Relaxed structures from a DFT study of the etch step (*O)SiF3 + PF5(g) → *OPF4 + SiF4(g) (PF5 breaking the last Si-O back bond; once the site has reacted with 1 HF) on α-quartz SiO2(0001) with 9.7 geminal silanols per nm²

They can include metastable forms, forms that only their symmetry keeps from distorting, and reference structures, such as a clean host or a free molecule. Many lattices were held, and may come from another functional. Learned potentials proposed many of the starting structures, and made any amorphous part.

A slab (8 F, 27 H, 82 O, 1 P and 35 Si atoms), relaxed in r2SCAN+rVV10 with the first 56 atoms held:
153
Lattice="12.8783 0 0 -6.4392 11.153 0 0 0 27.5" pbc="T T F"
O 4.898 0.035 6
H 0.004 0.703 6.009
O 0.299 1.628 6
H 8.283 2.296 6.009
O 8.578 3.221 6
H 3.683 3.89 6.009
O 3.978 4.815 6
H -0.916 5.483 6.009
O -0.621 6.408 6
H 7.363 7.076 6.009
O 7.658 8.001 6
H 2.764 8.669 6.009
O 3.058 9.595 6
H -1.836 10.263 6.009
H 6.634 0.006 6.192
H 2.035 1.599 6.192
H 10.314 3.192 6.192
H 5.714 4.786 6.192
H 1.115 6.379 6.192
H -3.484 7.972 6.192
H 4.794 9.565 6.192
O 7.541 0.274 6.441
O 2.942 1.867 6.441
O -1.658 3.46 6.441
O 6.621 5.053 6.441
O 2.022 6.647 6.441
O -2.578 8.24 6.441
O 5.701 9.833 6.441
Si 4.106 0.968 7.098
Si -0.493 2.562 7.098
Si 7.786 4.155 7.098
Si 3.187 5.748 7.098
Si -1.413 7.341 7.098
Si 6.866 8.935 7.098
Si 2.267 10.528 7.098
O 9.677 0.513 7.697
O 5.077 2.107 7.697
O 0.478 3.7 7.697
O 8.757 5.293 7.697
O 4.157 6.887 7.697
O -0.442 8.48 7.697
O -5.042 10.073 7.697
O -0.869 1.538 8.291
O 7.41 3.131 8.291
O 2.81 4.724 8.291
O -1.789 6.317 8.291
O 6.49 7.911 8.291
O 1.891 9.504 8.291
O -2.709 11.097 8.291
Si 10.744 0.739 8.89
Si 6.144 2.333 8.89
Si 1.545 3.926 8.89
Si -3.054 5.519 8.89
Si 5.225 7.113 8.89
Si 0.625 8.706 8.89
Si -3.974 10.299 8.89
O 6.633 0.911 9.476
O 2.051 2.521 9.509
O 10.301 4.107 9.5
O 5.702 5.692 9.478
O 1.085 7.288 9.504
O -3.49 8.885 9.479
O 4.798 10.467 9.457
O 10.05 1.567 10.086
O 5.479 3.16 10.106
O 0.856 4.76 10.091
O 9.135 6.383 10.093
O 4.518 7.935 10.083
O -0.066 9.537 10.088
O -4.652 11.136 10.093
Si 1.744 1.473 10.702
Si 9.996 3.059 10.695
Si 5.431 4.661 10.693
Si 0.829 6.248 10.716
Si -3.734 7.879 10.72
Si 4.456 9.439 10.653
Si -0.125 11.033 10.678
O 2.978 9.696 11.245
O 4.837 0.105 11.285
O 0.263 1.69 11.308
O 8.53 3.278 11.328
O 3.969 4.84 11.352
O -0.594 6.443 11.45
O 7.752 8.222 11.477
O -1.765 3.26 11.847
O 6.564 4.925 11.815
O 1.984 6.471 11.825
O -2.551 8.1 11.791
O 5.546 9.645 11.821
O 7.398 0.091 11.86
O 2.831 1.653 11.895
Si 2.313 10.579 12.426
Si 4.14 0.92 12.49
Si -0.45 2.573 12.462
Si 7.853 4.21 12.469
Si 3.267 5.757 12.483
Si -1.327 7.382 12.547
Si 6.859 9.05 12.535
O 9.786 0.558 12.919
O 0.607 3.668 12.987
O 8.95 5.267 12.991
O 4.325 6.839 13.014
O 5.185 1.981 13.101
O -0.294 8.487 13.117
O -5.2 10.376 13.109
H -5.822 11.059 13.418
O -0.819 1.604 13.712
O 7.382 3.331 13.734
O 1.994 9.651 13.708
O -2.684 11.055 13.686
O 2.813 4.87 13.76
O -1.839 6.563 13.837
O 6.439 8.149 13.792
Si 10.738 0.788 14.219
Si 6.185 2.414 14.304
Si 1.535 4.024 14.263
Si -2.991 5.518 14.305
Si 5.246 7.194 14.305
F -3.822 8.691 14.297
Si 0.762 8.798 14.308
Si -3.588 10.201 14.68
O -2.068 4.258 14.78
O 4.948 10.62 14.844
O 7.002 1.229 15.034
O 2.246 2.739 14.971
O 6.037 5.95 14.964
O 1.471 7.499 14.963
H 10.392 3.437 15.116
H 4.515 9.787 15.115
H -0.336 4.736 15.218
H 5.639 5.083 15.184
H 1.027 6.647 15.161
H 6.682 0.326 15.254
H 8.941 1.597 15.28
O 9.909 1.732 15.263
H 4.336 3.164 15.31
O 5.291 3.341 15.321
O 0.629 4.916 15.285
H 3.349 7.795 15.324
H 8.022 6.147 15.363
O 4.299 8.016 15.354
O 0.07 9.777 15.414
H 1.733 2.109 15.488
O 8.969 6.013 15.529
F -4.705 10.997 15.477
H -0.826 9.606 15.742
F -2.58 9.942 15.92
F 3.87 1.354 16.927
F 5.577 0.256 17.784
P 4.19 0.786 18.332
F 2.787 1.312 18.839
F -2.629 10.511 18.762
F 4.916 1.69 19.342

A slab (8 F, 27 H, 82 O, 1 P and 35 Si atoms), relaxed in r2SCAN+rVV10 with the first 56 atoms held:
153
Lattice="12.8783 0 0 -6.4392 11.153 0 0 0 27.5" pbc="T T F"
O 4.898 0.035 6
H 0.004 0.703 6.009
O 0.299 1.628 6
H 8.283 2.296 6.009
O 8.578 3.221 6
H 3.683 3.89 6.009
O 3.978 4.815 6
H -0.916 5.483 6.009
O -0.621 6.408 6
H 7.363 7.076 6.009
O 7.658 8.001 6
H 2.764 8.669 6.009
O 3.058 9.595 6
H -1.836 10.263 6.009
H 6.634 0.006 6.192
H 2.035 1.599 6.192
H 10.314 3.192 6.192
H 5.714 4.786 6.192
H 1.115 6.379 6.192
H -3.484 7.972 6.192
H 4.794 9.565 6.192
O 7.541 0.274 6.441
O 2.942 1.867 6.441
O -1.658 3.46 6.441
O 6.621 5.053 6.441
O 2.022 6.647 6.441
O -2.578 8.24 6.441
O 5.701 9.833 6.441
Si 4.106 0.968 7.098
Si -0.493 2.562 7.098
Si 7.786 4.155 7.098
Si 3.187 5.748 7.098
Si -1.413 7.341 7.098
Si 6.866 8.935 7.098
Si 2.267 10.528 7.098
O 9.677 0.513 7.697
O 5.077 2.107 7.697
O 0.478 3.7 7.697
O 8.757 5.293 7.697
O 4.157 6.887 7.697
O -0.442 8.48 7.697
O -5.042 10.073 7.697
O -0.869 1.538 8.291
O 7.41 3.131 8.291
O 2.81 4.724 8.291
O -1.789 6.317 8.291
O 6.49 7.911 8.291
O 1.891 9.504 8.291
O -2.709 11.097 8.291
Si 10.744 0.739 8.89
Si 6.144 2.333 8.89
Si 1.545 3.926 8.89
Si -3.054 5.519 8.89
Si 5.225 7.113 8.89
Si 0.625 8.706 8.89
Si -3.974 10.299 8.89
O 10.341 4.09 9.418
O -3.485 8.86 9.394
O 4.868 10.484 9.427
O 6.529 0.907 9.529
O 2.072 2.525 9.523
O 5.612 5.676 9.503
O 1.024 7.286 9.541
O 10.039 1.553 10.081
O 5.469 3.155 10.106
O 0.878 4.755 10.095
O 9.116 6.36 10.078
O 4.591 7.963 10.105
O -0.03 9.565 10.108
O -4.569 11.136 10.146
Si 10.038 3.07 10.632
Si 1.839 1.489 10.744
Si 5.393 4.638 10.723
Si -3.544 7.862 10.655
Si 4.623 9.473 10.655
Si 0.897 6.225 10.759
Si -0.083 11.032 10.764
O 8.57 3.352 11.225
O 3.188 9.761 11.313
O 0.385 1.695 11.412
O -2.139 7.988 11.397
O 3.982 4.709 11.506
O 4.981 0.029 11.647
O 8.072 8.27 11.58
O -1.696 3.283 11.735
O -0.402 6.28 11.698
O 2.149 6.499 11.739
O 5.831 9.69 11.713
O 7.571 0.177 11.784
O 6.558 4.934 11.798
O 2.993 1.681 11.891
Si -0.398 2.667 12.448
Si 7.908 4.279 12.367
Si 2.477 10.71 12.403
Si 7.018 8.987 12.534
Si 3.269 5.703 12.57
Si -1.186 7.402 12.565
Si 4.239 1.032 12.675
O 8.932 5.417 12.844
O 9.927 0.701 12.906
O 0.624 3.806 12.918
O 4.345 6.737 13.13
O -0.117 8.468 13.178
F -2.913 9.312 13.174
O 5.335 2.03 13.299
O -5.13 10.212 13.479
O 7.579 3.37 13.649
O 6.474 7.991 13.632
O 2.127 9.829 13.695
O -0.819 1.869 13.777
O -2.064 6.829 13.797
O 2.652 4.967 13.877
H -5.883 10.604 14.005
O 3.525 0.35 14.108
Si 10.87 0.882 14.223
Si -3.079 5.629 14.206
Si 1.134 4.537 14.257
Si 0.919 8.978 14.326
Si 6.482 2.47 14.383
Si 5.279 7.204 14.355
O 0.322 5.923 14.545
Si -3.565 9.763 14.545
O -2.06 4.407 14.569
O 5.266 10.702 14.641
F 1.543 1.422 14.666
H -0.538 5.714 14.942
F 3.421 2.646 14.994
H 4.855 9.867 14.978
O 7.295 1.263 15.057
H 10.475 3.651 15.072
F -4.379 8.511 15.094
H 6.949 0.337 15.214
O 6.026 6.067 15.206
H 1.256 7.008 15.221
O 1.725 7.874 15.196
H 5.786 5.128 15.343
H 3.474 8.104 15.341
O 4.446 8.252 15.287
O 0.153 10.017 15.321
H 9.054 1.475 15.388
O 10.028 1.588 15.41
H 7.963 6.161 15.411
P 2.906 1.263 15.475
O 5.851 3.459 15.524
O 8.877 5.845 15.496
F -2.277 9.462 15.505
H -0.785 9.839 15.527
H 0.638 2.857 15.649
O 0.944 3.765 15.652
F -4.186 10.795 15.848
F 4.247 0.905 16.246
H 5.326 3.063 16.224
F 2.241 1.728 16.81

A slab (8 F, 27 H, 82 O, 1 P and 35 Si atoms), relaxed in r2SCAN+rVV10 with the first 56 atoms held:
153
Lattice="12.8783 0 0 -6.4392 11.153 0 0 0 27.5" pbc="T T F"
O 4.898 0.035 6
H 0.004 0.703 6.009
O 0.299 1.628 6
H 8.283 2.296 6.009
O 8.578 3.221 6
H 3.683 3.89 6.009
O 3.978 4.815 6
H -0.916 5.483 6.009
O -0.621 6.408 6
H 7.363 7.076 6.009
O 7.658 8.001 6
H 2.764 8.669 6.009
O 3.058 9.595 6
H -1.836 10.263 6.009
H 6.634 0.006 6.192
H 2.035 1.599 6.192
H 10.314 3.192 6.192
H 5.714 4.786 6.192
H 1.115 6.379 6.192
H -3.484 7.972 6.192
H 4.794 9.565 6.192
O 7.541 0.274 6.441
O 2.942 1.867 6.441
O -1.658 3.46 6.441
O 6.621 5.053 6.441
O 2.022 6.647 6.441
O -2.578 8.24 6.441
O 5.701 9.833 6.441
Si 4.106 0.968 7.098
Si -0.493 2.562 7.098
Si 7.786 4.155 7.098
Si 3.187 5.748 7.098
Si -1.413 7.341 7.098
Si 6.866 8.935 7.098
Si 2.267 10.528 7.098
O 9.677 0.513 7.697
O 5.077 2.107 7.697
O 0.478 3.7 7.697
O 8.757 5.293 7.697
O 4.157 6.887 7.697
O -0.442 8.48 7.697
O -5.042 10.073 7.697
O -0.869 1.538 8.291
O 7.41 3.131 8.291
O 2.81 4.724 8.291
O -1.789 6.317 8.291
O 6.49 7.911 8.291
O 1.891 9.504 8.291
O -2.709 11.097 8.291
Si 10.744 0.739 8.89
Si 6.144 2.333 8.89
Si 1.545 3.926 8.89
Si -3.054 5.519 8.89
Si 5.225 7.113 8.89
Si 0.625 8.706 8.89
Si -3.974 10.299 8.89
O 10.357 4.09 9.396
O 6.529 0.893 9.493
O 2.076 2.529 9.502
O 5.664 5.695 9.518
O 1.081 7.284 9.505
O -3.467 8.881 9.459
O 4.834 10.5 9.516
O 9.989 1.558 10.047
O 5.465 3.166 10.099
O 0.801 4.743 10.058
O 9.178 6.374 10.113
O 4.555 7.953 10.093
O -0.044 9.54 10.115
O -4.6 11.15 10.126
Si 9.993 3.07 10.591
Si 1.829 1.504 10.728
Si 5.376 4.649 10.722
Si 0.775 6.221 10.691
Si -3.668 7.881 10.71
Si 4.516 9.443 10.695
Si -0.1 11.03 10.732
O 8.513 3.41 11.119
O 3.047 9.666 11.311
O 0.38 1.749 11.396
O 3.929 4.803 11.413
O -0.659 6.442 11.388
O 7.784 8.21 11.407
O 4.95 0.013 11.57
O -1.787 3.233 11.741
O 7.544 0.205 11.756
O 3.004 1.715 11.833
O 1.888 6.365 11.836
O -2.493 8.153 11.783
O 6.494 4.894 11.869
O 5.635 9.596 11.869
Si 7.891 4.249 12.346
Si -0.465 2.658 12.444
Si 2.388 10.651 12.411
Si -1.302 7.368 12.546
Si 4.246 1.037 12.611
Si 3.112 5.613 12.555
Si 6.81 8.737 12.553
O 9.945 0.546 12.897
O 0.421 3.886 12.946
O 8.906 5.378 12.87
O 5.369 2.073 13.147
O 3.987 6.781 13.193
O -0.193 8.355 13.185
O 7.675 3.25 13.585
O 6.286 7.628 13.565
O -0.828 1.778 13.735
O -5.362 9.825 13.694
O 1.932 9.846 13.718
O 2.654 4.672 13.791
O -1.861 6.493 13.794
F -4.077 7.899 13.8
O 3.644 0.274 13.955
H 6.699 10.344 14.128
Si 10.883 0.791 14.203
Si -3.046 5.441 14.211
Si 6.486 2.434 14.283
Si 1.127 4.417 14.298
Si 4.985 7.14 14.4
Si 0.745 8.974 14.361
F 1.651 1.284 14.457
O -2.193 4.112 14.541
H -0.456 5.962 14.616
O 0.513 5.867 14.681
O 5.334 10.65 14.68
Si -4.277 9.049 14.901
O 7.205 1.183 14.992
F 3.569 2.446 15.044
H 4.877 9.811 15.001
H 10.316 3.404 15.089
H 6.744 0.323 15.179
O 4.32 8.383 15.229
O -0.184 9.992 15.235
P 2.996 1.01 15.28
H 9.019 1.308 15.338
H 5.614 5.085 15.29
H 1.245 7.058 15.32
O 1.571 7.996 15.347
F -2.728 8.953 15.335
O 9.992 1.416 15.397
O 5.912 3.478 15.401
H 3.346 8.299 15.369
H -1.119 9.795 15.382
O 9.005 5.796 15.547
O 5.391 6.026 15.457
H 8.161 6.256 15.526
O 0.94 3.582 15.646
H 0.88 2.627 15.657
F -4.334 10.542 15.707
H 5.226 3.171 16
F 7.668 8.342 15.96
F 4.205 0.484 16.161
F 2.249 1.433 16.615

A slab (8 F, 27 H, 82 O, 1 P and 35 Si atoms), relaxed in r2SCAN+rVV10 with the first 56 atoms held:
153
Lattice="12.8783 0 0 -6.4392 11.153 0 0 0 27.5" pbc="T T F"
O 4.898 0.035 6
H 0.004 0.703 6.009
O 0.299 1.628 6
H 8.283 2.296 6.009
O 8.578 3.221 6
H 3.683 3.89 6.009
O 3.978 4.815 6
H -0.916 5.483 6.009
O -0.621 6.408 6
H 7.363 7.076 6.009
O 7.658 8.001 6
H 2.764 8.669 6.009
O 3.058 9.595 6
H -1.836 10.263 6.009
H 6.634 0.006 6.192
H 2.035 1.599 6.192
H 10.314 3.192 6.192
H 5.714 4.786 6.192
H 1.115 6.379 6.192
H -3.484 7.972 6.192
H 4.794 9.565 6.192
O 7.541 0.274 6.441
O 2.942 1.867 6.441
O -1.658 3.46 6.441
O 6.621 5.053 6.441
O 2.022 6.647 6.441
O -2.578 8.24 6.441
O 5.701 9.833 6.441
Si 4.106 0.968 7.098
Si -0.493 2.562 7.098
Si 7.786 4.155 7.098
Si 3.187 5.748 7.098
Si -1.413 7.341 7.098
Si 6.866 8.935 7.098
Si 2.267 10.528 7.098
O 9.677 0.513 7.697
O 5.077 2.107 7.697
O 0.478 3.7 7.697
O 8.757 5.293 7.697
O 4.157 6.887 7.697
O -0.442 8.48 7.697
O -5.042 10.073 7.697
O -0.869 1.538 8.291
O 7.41 3.131 8.291
O 2.81 4.724 8.291
O -1.789 6.317 8.291
O 6.49 7.911 8.291
O 1.891 9.504 8.291
O -2.709 11.097 8.291
Si 10.744 0.739 8.89
Si 6.144 2.333 8.89
Si 1.545 3.926 8.89
Si -3.054 5.519 8.89
Si 5.225 7.113 8.89
Si 0.625 8.706 8.89
Si -3.974 10.299 8.89
O 10.383 4.101 9.409
O 6.549 0.884 9.452
O 2.066 2.535 9.522
O 5.646 5.686 9.514
O 1.104 7.29 9.496
O -3.514 8.875 9.486
O 4.844 10.51 9.525
O 9.979 1.572 10.036
O 1.848 0.004 10.125
O 5.477 3.156 10.109
O 0.802 4.75 10.056
O 9.16 6.359 10.106
O 4.562 7.966 10.09
O -0.065 9.532 10.106
Si 10.013 3.079 10.601
Si 1.828 1.5 10.747
Si 5.369 4.644 10.722
Si 0.767 6.233 10.673
Si -3.744 7.858 10.723
Si 4.546 9.451 10.71
Si -0.112 11.034 10.692
O 8.548 3.475 11.14
O -0.684 6.479 11.325
O 3.073 9.69 11.324
O 0.384 1.719 11.428
O 3.899 4.766 11.387
O 7.697 8.087 11.424
O 4.944 0.075 11.513
O 7.518 0.196 11.729
O -1.765 3.193 11.758
O 1.865 6.377 11.841
O -2.586 8.131 11.818
O 2.989 1.732 11.866
O 6.483 4.918 11.868
O 5.649 9.615 11.89
Si 7.908 4.329 12.348
Si 2.368 10.676 12.387
Si -0.462 2.604 12.49
Si 3.109 5.617 12.516
Si -1.336 7.384 12.496
Si 4.303 1.119 12.572
Si 6.871 8.824 12.596
O 9.843 0.644 12.882
O 8.878 5.499 12.887
O 5.415 2.213 13.027
O 0.429 3.833 12.996
O 4.091 6.767 13.05
O -0.201 8.379 13.089
O -5.09 9.764 13.533
O 7.715 3.329 13.595
O 6.312 7.77 13.701
O 1.926 9.858 13.7
O -0.833 1.68 13.769
O 2.644 4.757 13.805
O -1.797 6.473 13.753
O 3.899 0.363 13.976
Si 10.729 0.875 14.212
Si 6.502 2.491 14.216
Si -3.015 5.468 14.199
Si 1.145 4.38 14.336
Si 4.996 7.107 14.326
Si 0.72 8.968 14.282
O -2.23 4.085 14.436
F 1.817 1.041 14.636
H -0.469 5.938 14.574
F -3.236 8.588 14.561
O 7.199 1.174 14.84
O 0.466 5.774 14.826
O 4.801 10.586 14.806
F 3.532 2.552 14.938
H 10.252 3.386 14.989
H 4.302 9.295 15.006
H 6.707 0.37 15.115
Si -4.592 9.373 15.056
H -1.192 9.82 15.087
H 1.188 6.987 15.207
O 1.58 7.923 15.189
H 3.062 8.11 15.209
O 4.091 8.273 15.162
O -0.238 9.888 15.227
H 5.713 10.565 15.196
P 3.267 1.053 15.316
H 8.917 1.492 15.332
O 9.882 1.669 15.34
H 5.584 5.09 15.31
O 5.936 3.479 15.39
O 5.249 6.008 15.429
H 1.032 2.498 15.564
O 1.033 3.455 15.633
O 9.115 5.821 15.564
H 8.598 6.628 15.692
F -5.792 10.258 15.812
F -3.496 10.434 15.858
H 5.291 3.124 16.008
F 7.84 8.108 15.957
F 4.656 0.88 16.088
F 2.583 1.391 16.701

A slab (8 F, 27 H, 82 O, 1 P and 35 Si atoms), relaxed in r2SCAN+rVV10 with the first 56 atoms held:
153
Lattice="12.8783 0 0 -6.4392 11.153 0 0 0 27.5" pbc="T T F"
O 4.898 0.035 6
H 0.004 0.703 6.009
O 0.299 1.628 6
H 8.283 2.296 6.009
O 8.578 3.221 6
H 3.683 3.89 6.009
O 3.978 4.815 6
H -0.916 5.483 6.009
O -0.621 6.408 6
H 7.363 7.076 6.009
O 7.658 8.001 6
H 2.764 8.669 6.009
O 3.058 9.595 6
H -1.836 10.263 6.009
H 6.634 0.006 6.192
H 2.035 1.599 6.192
H 10.314 3.192 6.192
H 5.714 4.786 6.192
H 1.115 6.379 6.192
H -3.484 7.972 6.192
H 4.794 9.565 6.192
O 7.541 0.274 6.441
O 2.942 1.867 6.441
O -1.658 3.46 6.441
O 6.621 5.053 6.441
O 2.022 6.647 6.441
O -2.578 8.24 6.441
O 5.701 9.833 6.441
Si 4.106 0.968 7.098
Si -0.493 2.562 7.098
Si 7.786 4.155 7.098
Si 3.187 5.748 7.098
Si -1.413 7.341 7.098
Si 6.866 8.935 7.098
Si 2.267 10.528 7.098
O 9.677 0.513 7.697
O 5.077 2.107 7.697
O 0.478 3.7 7.697
O 8.757 5.293 7.697
O 4.157 6.887 7.697
O -0.442 8.48 7.697
O -5.042 10.073 7.697
O -0.869 1.538 8.291
O 7.41 3.131 8.291
O 2.81 4.724 8.291
O -1.789 6.317 8.291
O 6.49 7.911 8.291
O 1.891 9.504 8.291
O -2.709 11.097 8.291
Si 10.744 0.739 8.89
Si 6.144 2.333 8.89
Si 1.545 3.926 8.89
Si -3.054 5.519 8.89
Si 5.225 7.113 8.89
Si 0.625 8.706 8.89
Si -3.974 10.299 8.89
O 6.631 0.909 9.462
O 2.056 2.529 9.527
O 10.321 4.104 9.478
O 5.683 5.689 9.488
O 1.09 7.302 9.536
O -3.484 8.883 9.47
O 4.799 10.469 9.461
O 10.033 1.566 10.075
O 5.478 3.157 10.108
O 0.851 4.77 10.085
O 9.149 6.38 10.098
O 4.487 7.93 10.065
O -0.07 9.549 10.086
O -4.639 11.141 10.093
Si 4.433 9.429 10.642
Si 1.751 1.471 10.715
Si 9.984 3.062 10.666
Si 5.416 4.656 10.701
Si 0.831 6.247 10.737
Si -3.729 7.881 10.715
Si -0.12 11.046 10.677
O 2.954 9.707 11.224
O 4.858 0.144 11.317
O 0.255 1.684 11.293
O 8.513 3.318 11.266
O 3.959 4.808 11.382
O 7.739 8.201 11.44
O -0.59 6.449 11.476
O 7.414 0.136 11.843
O -1.795 3.244 11.837
O 6.546 4.937 11.82
O -2.548 8.122 11.789
O 5.501 9.592 11.825
O 2.826 1.658 11.926
O 1.98 6.428 11.867
Si -0.475 2.563 12.433
Si 7.861 4.235 12.431
Si 2.326 10.618 12.405
Si 4.166 0.971 12.517
Si 3.259 5.703 12.531
Si 6.856 9.041 12.502
Si -1.329 7.405 12.559
O 9.828 0.576 12.888
O 0.578 3.671 12.939
O 8.947 5.305 12.945
O -5.21 10.373 12.992
O 5.185 2.06 13.132
O 4.318 6.768 13.087
O -0.274 8.492 13.134
H -5.824 10.997 13.411
O -0.801 1.63 13.724
O 7.447 3.327 13.69
O 1.995 9.72 13.701
O -2.624 11.122 13.741
O 2.774 4.786 13.793
O -1.88 6.611 13.847
O 6.469 8.125 13.764
Si 10.753 0.794 14.212
Si 1.374 4.146 14.247
Si 6.258 2.431 14.301
Si -3.037 5.559 14.288
Si 5.278 7.195 14.327
Si 0.791 8.839 14.308
F -3.69 8.826 14.515
O -2.105 4.301 14.762
Si -3.439 10.334 14.85
O 4.981 10.631 14.824
O 7.05 1.193 14.964
O 6.079 5.978 15.021
O 1.532 7.582 14.995
H 1.136 2.034 15.109
H 10.37 3.482 15.116
H -0.462 4.972 15.148
O 0.49 5.214 15.078
H 4.572 9.786 15.103
H 6.713 0.293 15.181
O 1.678 2.83 15.234
H 1.061 6.729 15.151
H 8.951 1.579 15.273
O 9.916 1.73 15.253
H 5.711 5.099 15.254
H 3.396 7.847 15.345
O 5.521 3.391 15.394
H 7.953 6.143 15.352
O 4.348 8.066 15.352
O 0.082 9.817 15.409
F -4.704 11.096 15.397
O 8.911 6.046 15.499
H -0.753 9.601 15.841
H 4.804 3.037 15.937
F -2.491 10.25 16.127
F 3.483 2.101 16.79
F 2.969 4.265 16.753
P 2.229 2.972 17.304
F 1.401 1.643 17.414
F 0.91 3.806 17.473
F 2.713 3.067 18.767

A slab (8 F, 27 H, 82 O, 1 P and 35 Si atoms), relaxed in r2SCAN+rVV10 with the first 56 atoms held:
153
Lattice="12.8783 0 0 -6.4392 11.153 0 0 0 27.5" pbc="T T F"
O 4.898 0.035 6
H 0.004 0.703 6.009
O 0.299 1.628 6
H 8.283 2.296 6.009
O 8.578 3.221 6
H 3.683 3.89 6.009
O 3.978 4.815 6
H -0.916 5.483 6.009
O -0.621 6.408 6
H 7.363 7.076 6.009
O 7.658 8.001 6
H 2.764 8.669 6.009
O 3.058 9.595 6
H -1.836 10.263 6.009
H 6.634 0.006 6.192
H 2.035 1.599 6.192
H 10.314 3.192 6.192
H 5.714 4.786 6.192
H 1.115 6.379 6.192
H -3.484 7.972 6.192
H 4.794 9.565 6.192
O 7.541 0.274 6.441
O 2.942 1.867 6.441
O -1.658 3.46 6.441
O 6.621 5.053 6.441
O 2.022 6.647 6.441
O -2.578 8.24 6.441
O 5.701 9.833 6.441
Si 4.106 0.968 7.098
Si -0.493 2.562 7.098
Si 7.786 4.155 7.098
Si 3.187 5.748 7.098
Si -1.413 7.341 7.098
Si 6.866 8.935 7.098
Si 2.267 10.528 7.098
O 9.677 0.513 7.697
O 5.077 2.107 7.697
O 0.478 3.7 7.697
O 8.757 5.293 7.697
O 4.157 6.887 7.697
O -0.442 8.48 7.697
O -5.042 10.073 7.697
O -0.869 1.538 8.291
O 7.41 3.131 8.291
O 2.81 4.724 8.291
O -1.789 6.317 8.291
O 6.49 7.911 8.291
O 1.891 9.504 8.291
O -2.709 11.097 8.291
Si 10.744 0.739 8.89
Si 6.144 2.333 8.89
Si 1.545 3.926 8.89
Si -3.054 5.519 8.89
Si 5.225 7.113 8.89
Si 0.625 8.706 8.89
Si -3.974 10.299 8.89
O 6.624 0.911 9.482
O 2.055 2.524 9.514
O 10.298 4.106 9.5
O 5.707 5.692 9.474
O 1.085 7.288 9.502
O -3.482 8.888 9.481
O 4.799 10.468 9.459
O 10.049 1.568 10.086
O 5.48 3.163 10.104
O 0.855 4.763 10.09
O 9.139 6.385 10.093
O 4.505 7.931 10.075
O -0.068 9.537 10.089
O -4.654 11.138 10.088
Si 4.447 9.433 10.649
Si 1.744 1.472 10.704
Si 9.997 3.059 10.697
Si 5.436 4.664 10.69
Si 0.831 6.251 10.716
Si -3.737 7.882 10.72
Si -0.128 11.031 10.684
O 2.964 9.698 11.225
O 4.838 0.098 11.308
O 0.262 1.697 11.303
O 8.533 3.276 11.337
O 3.975 4.848 11.35
O -0.59 6.454 11.454
O 7.742 8.222 11.461
O -1.761 3.267 11.844
O 6.571 4.933 11.808
O 1.988 6.476 11.823
O -2.561 8.1 11.803
O 5.518 9.62 11.831
O 7.397 0.093 11.864
O 2.829 1.648 11.901
Si 2.316 10.578 12.417
Si 4.148 0.941 12.499
Si -0.445 2.581 12.458
Si 7.858 4.221 12.469
Si 3.274 5.767 12.479
Si 6.861 9.061 12.525
Si -1.329 7.389 12.551
O 9.795 0.551 12.911
O 0.614 3.676 12.979
O 8.959 5.277 12.984
O 4.333 6.85 13.009
O 5.193 2.024 13.074
O -0.299 8.496 13.128
O -5.204 10.389 13.053
H -5.818 11.055 13.406
O -0.817 1.617 13.71
O 7.381 3.363 13.747
O 2.007 9.641 13.696
O -2.64 11.108 13.739
O 2.822 4.879 13.757
O -1.833 6.567 13.843
O 6.471 8.143 13.787
Si 10.746 0.79 14.211
Si 6.197 2.414 14.29
Si 1.548 4.024 14.253
Si -2.988 5.522 14.303
Si 5.267 7.199 14.292
Si 0.78 8.787 14.301
F -3.736 8.779 14.438
O -2.068 4.262 14.782
Si -3.474 10.281 14.806
O 4.96 10.627 14.843
O 2.264 2.735 14.948
O 6.044 5.94 14.947
O 1.485 7.482 14.949
O 7.039 1.203 14.951
H 10.392 3.436 15.107
H 1.041 6.63 15.147
H 4.534 9.789 15.105
H 6.715 0.307 15.191
H 8.94 1.595 15.247
H -0.324 4.728 15.213
H 5.634 5.09 15.193
O 9.908 1.732 15.251
O 0.64 4.905 15.285
H 3.379 7.796 15.322
O 4.327 8.022 15.348
H 4.357 3.089 15.369
O 5.311 3.275 15.368
H 8.02 6.149 15.353
O 0.114 9.767 15.427
H 1.762 2.117 15.489
O 8.968 6.023 15.523
F -4.672 11.047 15.488
H -0.769 9.595 15.782
F -2.483 10.1 16.055
F 3.606 1.583 17.18
F 5.63 0.77 17.537
P 4.559 1.403 18.445
F 4.529 2.925 18.67
F 3.493 0.513 19.108
F 5.504 1.225 19.695
